Relaxed structures: Fm-3m BaSe(100) on F-43m Li2AgSb(100)

2 cells of BaSe(100) on 2 of Li2AgSb(100), with [010] along [001]; the film is strained by −0.4% and −0.4% in the plane and +0.4% along its normal. The learned potential PET-MAD placed the film on the substrate, for up to three pairs of terminations. DFT then relaxed up to 6 Å on each side of the interface, with the rest of the substrate held and the rest of the film rigid, and the same atoms of each slab alone.

The interface (14 Ag, 12 Ba, 28 Li, 14 Sb and 12 Se atoms), relaxed in r2SCAN+rVV10:
80
Lattice="4.6549 4.6549 0 -4.6549 4.6549 0 0 0 56" pbc="T T F"
Li -2.327 2.336 7.495
Ag -0.003 4.668 8.034
Sb 0.046 2.131 8.794
Sb -0.046 7.2 8.798
Li 2.538 4.491 9.03
Li -2.543 4.822 9.037
Ag -2.326 2.329 10.453
Li 0.003 4.662 10.603
Li -0.001 0.008 10.709
Ag 2.326 2.331 10.656
Li -0.036 2.348 12.2
Sb -2.322 4.635 12.226
Sb 2.32 4.68 12.227
Li 0.044 6.968 12.2
Ag 0 0 13.84
Li -2.327 2.327 13.84
Li 2.327 2.327 13.84
Ag 0 4.655 13.84
Sb 0 2.327 15.486
Li -2.327 4.655 15.486
Li 2.327 4.655 15.486
Sb 0 6.982 15.486
Li 0 0 17.131
Ag -2.327 2.327 17.131
Ag 2.327 2.327 17.131
Li 0 4.655 17.131
Li 0 2.327 18.777
Sb -2.327 4.655 18.777
Sb 2.327 4.655 18.777
Li 0 6.982 18.777
Ag 0 0 20.423
Li -2.327 2.327 20.423
Li 2.327 2.327 20.423
Ag 0 4.655 20.423
Sb 0 2.327 22.069
Li -2.327 4.655 22.069
Li 2.327 4.655 22.069
Sb 0 6.982 22.069
Li 0 0 23.714
Ag -2.327 2.327 23.714
Ag 2.327 2.327 23.714
Li 0 4.655 23.714
Sb -2.305 4.644 25.326
Sb 2.317 4.671 25.322
Li -0.051 2.344 25.371
Li 0.026 6.937 25.374
Li 2.303 2.365 26.902
Ag -4.632 4.637 26.911
Ag 0.013 4.633 27.033
Li 2.307 6.984 27.057
Sb 0.1 2.276 28.631
Sb -0.161 6.982 28.631
Li 2.833 4.472 29.144
Li -2.545 5.144 29.193
Ag -2.359 2.46 29.744
Li 0.137 4.633 29.983
Se -2.191 4.535 31.887
Se 2.121 4.72 31.883
Ba 0.067 2.129 32.121
Ba -0.153 7.124 32.118
Se -0.028 2.259 35.344
Ba -2.334 4.602 35.345
Ba 2.242 4.646 35.343
Se -0.065 6.988 35.343
Ba -0.047 2.296 38.638
Se -2.374 4.624 38.638
Se 2.28 4.624 38.638
Ba -0.047 6.951 38.638
Se -0.047 2.296 41.955
Ba -2.374 4.624 41.955
Ba 2.28 4.624 41.955
Se -0.047 6.951 41.955
Ba -0.044 2.301 45.278
Se -2.373 4.63 45.273
Se 2.282 4.63 45.273
Ba -0.044 6.956 45.278
Se -0.045 2.302 48.535
Ba -2.372 4.628 48.513
Ba 2.283 4.628 48.513
Se -0.045 6.957 48.535

The strained slab of Fm-3m BaSe(100) alone (12 Ba and 12 Se atoms), relaxed in r2SCAN+rVV10:
24
Lattice="4.6549 4.6549 0 -4.6549 4.6549 0 0 0 30.24" pbc="T T F"
Ba -0.051 2.297 6.9
Se -2.38 4.627 6.878
Se 2.277 4.625 6.878
Ba -0.051 6.952 6.9
Se -0.053 2.3 10.144
Ba -2.38 4.625 10.137
Ba 2.275 4.624 10.138
Se -0.052 6.952 10.144
Ba -0.053 2.293 13.464
Se -2.381 4.621 13.464
Se 2.274 4.621 13.464
Ba -0.053 6.948 13.464
Se -0.053 2.293 16.782
Ba -2.381 4.621 16.782
Ba 2.274 4.621 16.782
Se -0.053 6.948 16.782
Ba -0.05 2.298 20.105
Se -2.379 4.627 20.099
Se 2.276 4.627 20.099
Ba -0.05 6.953 20.105
Ba -2.378 4.625 23.34
Ba 2.277 4.625 23.34
Se -0.051 2.299 23.362
Se -0.051 6.953 23.362
